Relaxed point defects in PtRh (R-3m)

Each is one defect in a periodic cell, named by the atoms that it adds and removes. Nearby atoms may have rearranged, and its site needn't be the most stable one. Unless it was free, the lattice is the bulk crystal's, which may come from another functional.

One Pt vacancy (Pt23Rh24), relaxed in r2SCAN:
47
Lattice="-8.2276 -4.7502 0 0 9.5004 0 -2.7425 3.1668 -8.9132" pbc="T T T"
Pt -8.228 3.168 -8.912
Rh -8.241 -0.004 -6.697
Rh -9.602 2.373 -6.705
Rh -6.851 2.377 -6.705
Rh -4.078 2.393 -6.716
Rh -5.476 4.745 -6.704
Rh -2.744 4.712 -6.718
Rh -8.231 4.758 -6.696
Rh -9.632 7.145 -6.725
Rh -6.866 7.124 -6.703
Rh -4.114 7.119 -6.697
Rh -5.482 9.505 -6.7
Rh -2.74 9.514 -6.704
Pt -6.86 -0.803 -4.457
Pt -8.235 1.574 -4.463
Pt -5.498 1.582 -4.452
Pt -2.748 1.591 -4.467
Pt -1.376 3.949 -4.461
Pt -9.594 3.968 -4.452
Pt -6.854 3.955 -4.454
Pt -4.116 3.962 -4.46
Pt -5.472 6.335 -4.461
Pt -4.11 8.72 -4.456
Pt -8.222 6.326 -4.446
Pt -2.735 6.343 -4.45
Rh -8.23 -1.597 -2.21
Rh -5.488 -1.588 -2.214
Rh -6.857 0.798 -2.216
Rh -4.105 0.793 -2.21
Rh -1.338 0.772 -2.188
Rh -8.226 3.205 -2.195
Rh -5.494 3.172 -2.209
Rh -2.739 3.159 -2.217
Rh -6.893 5.524 -2.197
Rh -4.119 5.54 -2.209
Rh -1.368 5.544 -2.208
Rh -2.73 7.921 -2.216
Pt -6.896 -2.445 0
Pt -4.114 -2.375 0
Pt -2.66 -0.003 0.001
Pt -1.331 2.306 0
Pt -6.897 2.444 0
Pt -4.114 2.375 0
Pt -2.742 4.749 -0.001
Pt -5.568 4.753 -0.001
Pt 0 4.75 0
Pt -1.332 7.195 0
